Relaxed structures: amorphous Ti0.8Nb0.2O2.1 on 4H-SiC

The learned potential PET-MAD made the insulator by melting and quenching. DFT then relaxed each cell, the stacks only partly.

A periodic stack with two interfaces, and hydrogen caps where the channel is cut (C120H24Nb6O75Si120Ti24), relaxed in r2SCAN:
369
Lattice="9.2284 5.328 0 -9.2284 5.328 0 0 0 44.6701" pbc="T T T"
Si -1.555 2.658 0.017
Si 1.511 2.663 0.049
Si -9.225 5.327 0.034
Si -6.162 5.339 0.025
Si -3.104 5.338 0.027
Si 0.011 5.306 0.003
Si 6.171 5.303 0.049
Si -4.597 7.985 0.019
Si -1.541 7.989 0.002
Si 4.626 7.981 0.023
C 3.07 1.786 0.622
C -4.634 4.435 0.633
C -1.55 4.443 0.602
C 1.54 4.431 0.65
C 4.606 4.433 0.614
C -0.002 7.086 0.601
C 3.088 7.098 0.616
C 6.157 7.09 0.632
C 1.545 9.741 0.591
C -0.022 1.775 0.653
C -3.075 7.099 0.656
C -1.517 9.762 0.656
Si -0.009 1.776 2.529
Si 3.077 1.78 2.52
Si -4.622 4.439 2.521
Si -1.539 4.443 2.51
Si 1.54 4.438 2.524
Si 4.609 4.437 2.513
Si -3.074 7.102 2.525
Si -0.001 7.1 2.502
Si 3.078 7.103 2.509
Si 6.156 7.1 2.522
Si -1.531 9.766 2.526
Si 1.541 9.757 2.505
C -1.538 0.888 3.142
C 1.538 0.888 3.142
C -6.152 3.552 3.142
C -3.076 3.552 3.142
C 0 3.552 3.142
C 3.076 3.552 3.142
C 6.152 3.552 3.142
C -4.614 6.216 3.142
C -1.538 6.216 3.142
C 1.538 6.216 3.142
C 4.614 6.216 3.142
C 0 8.88 3.142
Si -1.538 0.888 5.036
Si 1.538 0.888 5.036
Si -6.152 3.552 5.036
Si -3.076 3.552 5.036
Si 0 3.552 5.036
Si 3.076 3.552 5.036
Si 6.152 3.552 5.036
Si -4.614 6.216 5.036
Si -1.538 6.216 5.036
Si 1.538 6.216 5.036
Si 4.614 6.216 5.036
Si 0 8.88 5.036
C -3.076 1.776 5.666
C 0 1.776 5.666
C 3.076 1.776 5.666
C -7.69 4.44 5.666
C -4.614 4.44 5.666
C -1.538 4.44 5.666
C 1.538 4.44 5.666
C 4.614 4.44 5.666
C 7.69 4.44 5.666
C -3.076 7.104 5.666
C 0 7.104 5.666
C 3.076 7.104 5.666
Si -3.076 1.776 7.554
Si 0 1.776 7.554
Si 3.076 1.776 7.554
Si -7.69 4.44 7.554
Si -4.614 4.44 7.554
Si -1.538 4.44 7.554
Si 1.538 4.44 7.554
Si 4.614 4.44 7.554
Si 7.69 4.44 7.554
Si -3.076 7.104 7.554
Si 0 7.104 7.554
Si 3.076 7.104 7.554
C 0 0 8.178
C -4.614 2.664 8.178
C -1.538 2.664 8.178
C 1.538 2.664 8.178
C 4.614 2.664 8.178
C -6.152 5.328 8.178
C -3.076 5.328 8.178
C 0 5.328 8.178
C 3.076 5.328 8.178
C 6.152 5.328 8.178
C -1.538 7.992 8.178
C 1.538 7.992 8.178
Si 0 0 10.071
Si -4.614 2.664 10.071
Si -1.538 2.664 10.071
Si 1.538 2.664 10.071
Si 4.614 2.664 10.071
Si -6.152 5.328 10.071
Si -3.076 5.328 10.071
Si 0 5.328 10.071
Si 3.076 5.328 10.071
Si 6.152 5.328 10.071
Si -1.538 7.992 10.071
Si 1.538 7.992 10.071
C -3.076 1.776 10.702
C 0 1.776 10.702
C 3.076 1.776 10.702
C -7.69 4.44 10.702
C -4.614 4.44 10.702
C -1.538 4.44 10.702
C 1.538 4.44 10.702
C 4.614 4.44 10.702
C 7.69 4.44 10.702
C -3.076 7.104 10.702
C 0 7.104 10.702
C 3.076 7.104 10.702
H -3.076 1.776 11.772
H 0 1.776 11.772
H 3.076 1.776 11.772
H -7.69 4.44 11.772
H -4.614 4.44 11.772
H -1.538 4.44 11.772
H 1.538 4.44 11.772
H 4.614 4.44 11.772
H 7.69 4.44 11.772
H -3.076 7.104 11.772
H 0 7.104 11.772
H 3.076 7.104 11.772
H -3.076 1.776 15.632
H 0 1.776 15.632
H 3.076 1.776 15.632
H -7.69 4.44 15.632
H -4.614 4.44 15.632
H -1.538 4.44 15.632
H 1.538 4.44 15.632
H 4.614 4.44 15.632
H 7.69 4.44 15.632
H -3.076 7.104 15.632
H 0 7.104 15.632
H 3.076 7.104 15.632
C -3.076 1.776 16.702
C 0 1.776 16.702
C 3.076 1.776 16.702
C -7.69 4.44 16.702
C -4.614 4.44 16.702
C -1.538 4.44 16.702
C 1.538 4.44 16.702
C 4.614 4.44 16.702
C 7.69 4.44 16.702
C -3.076 7.104 16.702
C 0 7.104 16.702
C 3.076 7.104 16.702
Si 0 0 17.333
Si -4.614 2.664 17.333
Si -1.538 2.664 17.333
Si 1.538 2.664 17.333
Si 4.614 2.664 17.333
Si -6.152 5.328 17.333
Si -3.076 5.328 17.333
Si 0 5.328 17.333
Si 3.076 5.328 17.333
Si 6.152 5.328 17.333
Si -1.538 7.992 17.333
Si 1.538 7.992 17.333
C 0 0 19.227
C -4.614 2.664 19.227
C -1.538 2.664 19.227
C 1.538 2.664 19.227
C 4.614 2.664 19.227
C -6.152 5.328 19.227
C -3.076 5.328 19.227
C 0 5.328 19.227
C 3.076 5.328 19.227
C 6.152 5.328 19.227
C -1.538 7.992 19.227
C 1.538 7.992 19.227
Si -3.076 1.776 19.85
Si 0 1.776 19.85
Si 3.076 1.776 19.85
Si -7.69 4.44 19.85
Si -4.614 4.44 19.85
Si -1.538 4.44 19.85
Si 1.538 4.44 19.85
Si 4.614 4.44 19.85
Si 7.69 4.44 19.85
Si -3.076 7.104 19.85
Si 0 7.104 19.85
Si 3.076 7.104 19.85
C -3.076 1.776 21.738
C 0 1.776 21.738
C 3.076 1.776 21.738
C -7.69 4.44 21.738
C -4.614 4.44 21.738
C -1.538 4.44 21.738
C 1.538 4.44 21.738
C 4.614 4.44 21.738
C 7.69 4.44 21.738
C -3.076 7.104 21.738
C 0 7.104 21.738
C 3.076 7.104 21.738
Si -1.538 0.888 22.369
Si 1.538 0.888 22.369
Si -6.152 3.552 22.369
Si -3.076 3.552 22.369
Si 0 3.552 22.369
Si 3.076 3.552 22.369
Si 6.152 3.552 22.369
Si -4.614 6.216 22.369
Si -1.538 6.216 22.369
Si 1.538 6.216 22.369
Si 4.614 6.216 22.369
Si 0 8.88 22.369
C -1.538 0.888 24.262
C 1.538 0.888 24.262
C -6.152 3.552 24.262
C -3.076 3.552 24.262
C 0 3.552 24.262
C 3.076 3.552 24.262
C 6.152 3.552 24.262
C -4.614 6.216 24.262
C -1.538 6.216 24.262
C 1.538 6.216 24.262
C 4.614 6.216 24.262
C 0 8.88 24.262
Si -3.073 1.775 24.911
Si 0.001 1.776 24.921
Si 3.074 1.777 24.881
Si -7.691 4.441 24.877
Si -4.613 4.44 24.905
Si -1.535 4.443 24.887
Si 1.539 4.439 24.884
Si 4.614 4.441 24.876
Si -3.076 7.103 24.884
Si 0 7.104 24.908
Si 3.077 7.102 24.874
Si -1.538 9.765 24.884
C -7.691 4.444 26.746
C 3.08 7.103 26.735
C -3.066 1.774 26.818
C 3.074 1.782 26.753
C -4.612 4.445 26.82
C 1.548 4.445 26.759
C 4.613 4.442 26.751
C -1.527 4.455 26.751
C -3.081 7.105 26.762
C 0.005 7.109 26.824
C -1.539 9.76 26.76
C 0.004 1.776 26.851
Si 3.084 5.339 27.344
Si -1.539 2.704 27.449
Si 1.561 2.686 27.431
Si 4.607 2.666 27.355
Si -6.171 5.346 27.366
Si -3.051 5.334 27.391
Si 0.017 5.315 27.401
Si 6.153 5.306 27.386
Si -1.555 7.987 27.41
Si 1.569 8.004 27.381
Si 4.606 7.979 27.412
Si -0.005 10.625 27.388
O 4.574 2.673 29.003
O -1.554 2.929 29.049
O 6.137 5.097 29.018
O 0.091 5.192 29.039
O -2.915 5.41 29.032
O 3.129 5.378 29.013
O -6.353 5.461 29.01
O 4.469 7.894 29.029
O 1.755 8.107 29.002
O -0.029 10.374 29.034
O 1.725 2.807 29.058
O -1.697 8.016 29.051
Ti -7.635 4.51 30.229
Ti 3.237 7.19 30.213
Ti 3.045 1.779 30.312
Ti 4.688 4.483 30.286
Ti 1.454 4.578 30.326
Ti -3.029 6.926 30.301
Ti -1.479 9.667 30.267
Ti -1.538 4.297 30.352
O 3.104 3.612 31.009
O -3.072 8.838 31.034
O -7.431 6.054 31.147
O 4.511 6.06 31.083
O -4.656 6.537 31.073
O 0.081 3.939 31.225
O 7.526 5.846 31.197
O -1.836 6.025 31.192
O 1.782 6.207 31.152
O 2.681 8.645 31.224
O 0.041 8.998 31.178
O -2.609 3.327 31.497
Ti -2.228 1.801 32.326
Ti 1.09 7.89 32.421
O -0.663 2.118 33.19
O 1.591 8.945 33.543
O 5.733 6.481 33.552
O 0.112 6.73 33.673
O 2.737 6.175 34.443
Ti 0.366 2.538 34.575
O 0.724 4.234 34.895
Nb 4.503 6.144 34.892
O 1.977 1.76 35.083
Nb 0.778 6.169 35.247
O 4.833 4.559 35.835
O -0.783 1.92 35.913
O -2.99 4.582 35.959
O 1.167 8.011 36.008
O 4.775 7.482 36.108
O -0.7 5.971 36.365
O -5.97 4.857 36.56
Ti -6.65 6.559 36.656
Ti -4.359 3.872 36.868
O -8.303 5.543 37.151
O -5.162 7.498 37.166
Ti 1.615 9.096 37.25
O 2.102 5.786 37.273
Ti -1.831 4.898 37.392
Ti 4.658 3.837 37.523
Nb -0.31 1.757 37.691
O -0.733 3.574 38.032
O 3.109 8.248 38.148
O 1.58 2.239 38.239
O 6.229 3.72 38.344
O -3.432 4.152 38.324
O 4.902 5.855 38.341
Nb 3.113 6.429 38.594
O 0.389 8.631 38.628
O 7.765 6.121 38.687
O -1.735 6.188 38.812
O 3.288 4.075 38.969
Ti 6.305 5.166 39.491
Ti 2.158 3.032 39.806
Ti 0.112 8.781 40.328
O 2.547 6.645 40.423
Ti -1.621 6.084 40.497
O 6.064 7.13 40.618
O -1.548 9.523 40.681
O 0.426 1.992 40.813
O 1.274 4.377 40.838
O 5.205 4.49 40.78
O -7.81 4.646 40.811
O -4.389 4.573 40.909
O -6.158 7.021 40.852
O -0.068 6.981 40.915
O -1.56 4.254 41
O -3.162 7.113 40.96
Nb -3.211 3.186 41.681
Nb -4.632 6.215 41.763
Ti 0.023 3.466 41.884
Ti -7.849 6.058 41.891
Ti 1.68 6.188 41.948
Ti 6.295 3.716 42.007
O -1.58 2.751 43.012
O 0.149 5.17 43.021
O 2.921 5.376 43.031
O -6.176 5.542 43.024
O 1.559 7.73 42.997
O -4.47 7.914 43.031
O 0.156 0.092 43.072
O 1.333 2.6 43.076
O -4.422 2.663 43.056
O 6.216 5.168 43.102
O -3.292 5.321 43.062
O -1.648 8.062 43.063
Si 1.542 7.947 44.629
Si 3.067 5.321 44.665

A periodic stack with two interfaces, and hydrogen caps where the channel is cut (C120H24Nb6O75Si120Ti24), relaxed in r2SCAN:
369
Lattice="9.2284 5.328 0 -9.2284 5.328 0 0 0 46.5105" pbc="T T T"
Si -1.534 2.657 0.025
Si 4.606 2.674 0.043
Si -6.16 5.335 0.006
Si -3.07 5.344 0.028
Si 0.03 5.32 0.005
Si 3.071 5.333 0.027
Si -1.567 7.991 0.019
Si 1.514 2.658 0.066
C -3.089 1.786 0.619
C 3.068 1.78 0.632
C -4.617 4.44 0.6
C -1.53 4.444 0.598
C 4.6 4.45 0.636
C 7.664 4.455 0.569
C -0.029 7.102 0.617
C 3.026 7.13 0.573
C 1.515 9.771 0.575
C -0.015 1.773 0.688
C 1.55 4.437 0.653
C -3.087 7.112 0.669
Si -0.003 1.772 2.539
Si 3.075 1.776 2.521
Si -4.614 4.437 2.506
Si -1.535 4.441 2.507
Si 1.543 4.439 2.528
Si 4.613 4.442 2.518
Si 7.684 4.445 2.494
Si -3.075 7.105 2.533
Si -0.003 7.103 2.507
Si 3.061 7.112 2.49
Si 6.151 7.103 2.508
Si 1.533 9.764 2.492
C -1.538 0.888 3.142
C 1.538 0.888 3.142
C -6.152 3.552 3.142
C -3.076 3.552 3.142
C 0 3.552 3.142
C 3.076 3.552 3.142
C 6.152 3.552 3.142
C -4.614 6.216 3.142
C -1.538 6.216 3.142
C 1.538 6.216 3.142
C 4.614 6.216 3.142
C 0 8.88 3.142
Si -1.538 0.888 5.036
Si 1.538 0.888 5.036
Si -6.152 3.552 5.036
Si -3.076 3.552 5.036
Si 0 3.552 5.036
Si 3.076 3.552 5.036
Si 6.152 3.552 5.036
Si -4.614 6.216 5.036
Si -1.538 6.216 5.036
Si 1.538 6.216 5.036
Si 4.614 6.216 5.036
Si 0 8.88 5.036
C -3.076 1.776 5.666
C 0 1.776 5.666
C 3.076 1.776 5.666
C -7.69 4.44 5.666
C -4.614 4.44 5.666
C -1.538 4.44 5.666
C 1.538 4.44 5.666
C 4.614 4.44 5.666
C 7.69 4.44 5.666
C -3.076 7.104 5.666
C 0 7.104 5.666
C 3.076 7.104 5.666
Si -3.076 1.776 7.554
Si 0 1.776 7.554
Si 3.076 1.776 7.554
Si -7.69 4.44 7.554
Si -4.614 4.44 7.554
Si -1.538 4.44 7.554
Si 1.538 4.44 7.554
Si 4.614 4.44 7.554
Si 7.69 4.44 7.554
Si -3.076 7.104 7.554
Si 0 7.104 7.554
Si 3.076 7.104 7.554
C 0 0 8.178
C -4.614 2.664 8.178
C -1.538 2.664 8.178
C 1.538 2.664 8.178
C 4.614 2.664 8.178
C -6.152 5.328 8.178
C -3.076 5.328 8.178
C 0 5.328 8.178
C 3.076 5.328 8.178
C 6.152 5.328 8.178
C -1.538 7.992 8.178
C 1.538 7.992 8.178
Si 0 0 10.071
Si -4.614 2.664 10.071
Si -1.538 2.664 10.071
Si 1.538 2.664 10.071
Si 4.614 2.664 10.071
Si -6.152 5.328 10.071
Si -3.076 5.328 10.071
Si 0 5.328 10.071
Si 3.076 5.328 10.071
Si 6.152 5.328 10.071
Si -1.538 7.992 10.071
Si 1.538 7.992 10.071
C -3.076 1.776 10.702
C 0 1.776 10.702
C 3.076 1.776 10.702
C -7.69 4.44 10.702
C -4.614 4.44 10.702
C -1.538 4.44 10.702
C 1.538 4.44 10.702
C 4.614 4.44 10.702
C 7.69 4.44 10.702
C -3.076 7.104 10.702
C 0 7.104 10.702
C 3.076 7.104 10.702
H -3.076 1.776 11.772
H 0 1.776 11.772
H 3.076 1.776 11.772
H -7.69 4.44 11.772
H -4.614 4.44 11.772
H -1.538 4.44 11.772
H 1.538 4.44 11.772
H 4.614 4.44 11.772
H 7.69 4.44 11.772
H -3.076 7.104 11.772
H 0 7.104 11.772
H 3.076 7.104 11.772
H -3.076 1.776 15.632
H 0 1.776 15.632
H 3.076 1.776 15.632
H -7.69 4.44 15.632
H -4.614 4.44 15.632
H -1.538 4.44 15.632
H 1.538 4.44 15.632
H 4.614 4.44 15.632
H 7.69 4.44 15.632
H -3.076 7.104 15.632
H 0 7.104 15.632
H 3.076 7.104 15.632
C -3.076 1.776 16.702
C 0 1.776 16.702
C 3.076 1.776 16.702
C -7.69 4.44 16.702
C -4.614 4.44 16.702
C -1.538 4.44 16.702
C 1.538 4.44 16.702
C 4.614 4.44 16.702
C 7.69 4.44 16.702
C -3.076 7.104 16.702
C 0 7.104 16.702
C 3.076 7.104 16.702
Si 0 0 17.333
Si -4.614 2.664 17.333
Si -1.538 2.664 17.333
Si 1.538 2.664 17.333
Si 4.614 2.664 17.333
Si -6.152 5.328 17.333
Si -3.076 5.328 17.333
Si 0 5.328 17.333
Si 3.076 5.328 17.333
Si 6.152 5.328 17.333
Si -1.538 7.992 17.333
Si 1.538 7.992 17.333
C 0 0 19.227
C -4.614 2.664 19.227
C -1.538 2.664 19.227
C 1.538 2.664 19.227
C 4.614 2.664 19.227
C -6.152 5.328 19.227
C -3.076 5.328 19.227
C 0 5.328 19.227
C 3.076 5.328 19.227
C 6.152 5.328 19.227
C -1.538 7.992 19.227
C 1.538 7.992 19.227
Si -3.076 1.776 19.85
Si 0 1.776 19.85
Si 3.076 1.776 19.85
Si -7.69 4.44 19.85
Si -4.614 4.44 19.85
Si -1.538 4.44 19.85
Si 1.538 4.44 19.85
Si 4.614 4.44 19.85
Si 7.69 4.44 19.85
Si -3.076 7.104 19.85
Si 0 7.104 19.85
Si 3.076 7.104 19.85
C -3.076 1.776 21.738
C 0 1.776 21.738
C 3.076 1.776 21.738
C -7.69 4.44 21.738
C -4.614 4.44 21.738
C -1.538 4.44 21.738
C 1.538 4.44 21.738
C 4.614 4.44 21.738
C 7.69 4.44 21.738
C -3.076 7.104 21.738
C 0 7.104 21.738
C 3.076 7.104 21.738
Si -1.538 0.888 22.369
Si 1.538 0.888 22.369
Si -6.152 3.552 22.369
Si -3.076 3.552 22.369
Si 0 3.552 22.369
Si 3.076 3.552 22.369
Si 6.152 3.552 22.369
Si -4.614 6.216 22.369
Si -1.538 6.216 22.369
Si 1.538 6.216 22.369
Si 4.614 6.216 22.369
Si 0 8.88 22.369
C -1.538 0.888 24.262
C 1.538 0.888 24.262
C -6.152 3.552 24.262
C -3.076 3.552 24.262
C 0 3.552 24.262
C 3.076 3.552 24.262
C 6.152 3.552 24.262
C -4.614 6.216 24.262
C -1.538 6.216 24.262
C 1.538 6.216 24.262
C 4.614 6.216 24.262
C 0 8.88 24.262
Si 0.001 1.782 24.884
Si -7.693 4.441 24.865
Si -4.61 4.439 24.888
Si -1.534 4.436 24.901
Si 1.532 4.441 24.901
Si 4.62 4.442 24.9
Si -6.146 7.104 24.884
Si -3.075 7.093 24.91
Si 0 7.103 24.899
Si 3.083 7.096 24.894
Si 6.148 7.098 24.9
Si -1.532 9.758 24.897
C -7.685 4.447 26.725
C 0.01 1.787 26.769
C -4.606 4.429 26.774
C -1.525 4.42 26.786
C 1.529 4.443 26.799
C 4.637 4.44 26.788
C -6.132 7.105 26.77
C -3.068 7.067 26.814
C 0.015 7.101 26.794
C 3.092 7.082 26.792
C 6.151 7.083 26.805
C -1.509 9.739 26.792
Si -6.147 5.32 27.342
Si 1.557 8.005 27.346
Si -1.536 2.646 27.404
Si 1.559 2.669 27.372
Si -9.204 5.337 27.358
Si 3.08 5.3 27.425
Si 6.193 5.295 27.428
Si -4.592 7.992 27.405
Si -1.525 7.951 27.438
Si 4.615 7.989 27.399
Si -3.061 5.272 27.451
Si -0.012 5.333 27.451
O 0.101 0.191 28.999
O -1.647 2.519 29.049
O 1.697 2.612 29.031
O 4.657 2.78 29.043
O -6.235 5.266 28.988
O 1.713 8.148 28.959
O -4.639 2.796 29.076
O -2.986 5.045 29.084
O 3.031 5.157 29.052
O 6.398 5.178 29.066
O -0.141 5.435 29.076
O -1.613 7.825 29.082
Ti -7.503 6.291 30.101
Ti 2.995 8.67 30.121
Ti 2.999 3.798 30.31
Ti 7.842 5.963 30.342
Nb -2.933 3.424 30.421
Ti -1.21 6.136 30.449
Nb -3.1 8.681 30.405
O 2.818 1.959 31.192
O 4.605 4.059 31.233
O 7.477 4.441 31.223
O -7.038 4.709 31.18
O -2.749 7.092 31.212
O 0.262 0.926 31.346
O -2.467 1.794 31.26
O -1.766 4.506 31.281
O 2.472 7.394 31.251
O -4.533 3.496 31.612
O 2.007 4.241 31.76
O -0.061 6.542 31.751
Ti 1.368 7.352 32.644
Ti -7.914 5.2 32.738
Ti 2.479 2.907 33.001
O 0.563 8.945 33.125
Ti -4.907 3.145 33.459
O 1.468 1.528 33.607
O -5.006 7.609 33.615
O -6.255 4.672 33.654
O 2.835 7.401 33.793
O -3.878 4.515 34.258
Ti -5.036 5.883 34.344
O 5.462 7.203 34.467
O 2.555 3.893 34.577
Ti 3.899 3.16 35.498
O 5.356 4.355 35.572
Nb 5.729 6.143 35.937
O -5.234 6.652 35.941
O 7.314 6.349 36.91
O 3.1 3.464 37.213
O 4.482 6.591 37.239
O 0.48 2.267 37.903
O 0.824 5.218 37.985
Nb 1.693 3.584 38.382
Ti -0.917 1.14 38.547
O -0.651 10.029 38.93
Ti 4.45 6.159 39.042
O 5.622 4.887 39.54
O 3.145 4.984 39.451
O -2.099 1.991 39.664
Ti 0.31 5.795 39.667
O -1.365 6.384 39.929
O 2.596 2.632 40.042
O -3.914 7.237 40.099
O 4.27 7.61 40.147
O 0.474 4.037 40.205
O 2.018 9.467 40.171
O 0.356 1.17 40.273
O 1.482 6.978 40.29
Nb 4.433 3.564 40.361
Ti 0.378 10.001 40.456
Ti -2.744 6.25 41.091
Ti 2.803 7.992 41.108
Ti 1.164 2.55 41.296
O -2.741 4.408 41.322
Ti -2.291 2.668 41.378
O 4.563 3.97 42.036
O -0.133 9.334 42.158
O -0.646 2.457 42.286
O 5.856 7.009 42.432
O -6.091 3.912 42.471
O -2.074 7.284 42.515
O 1.691 1.263 42.604
O 1.629 3.988 42.555
O -4.429 6.269 42.628
O 0.388 6.617 42.588
O 3.09 6.563 42.631
Ti -6.061 5.538 43.112
Ti -0.305 8.062 43.42
Nb 1.637 5.518 43.503
Ti 4.744 6.446 43.758
Ti -3.315 6.999 43.948
Ti 0.027 1.815 44.003
O -0.053 0.171 44.842
O 5.89 5.45 44.837
O 1.129 8.013 44.764
O -1.37 2.572 44.904
O 1.375 2.602 44.943
O 0.295 5.284 44.898
O -6.129 5.368 44.892
O 3.115 5.387 44.875
O -3.026 5.492 44.9
O 4.599 7.87 44.854
O -4.509 7.97 44.917
O -1.66 7.951 44.864
Si 1.449 8.008 46.403
Si -0.021 0.028 46.498
Si 6.104 5.35 46.463
Si 4.597 7.99 46.5
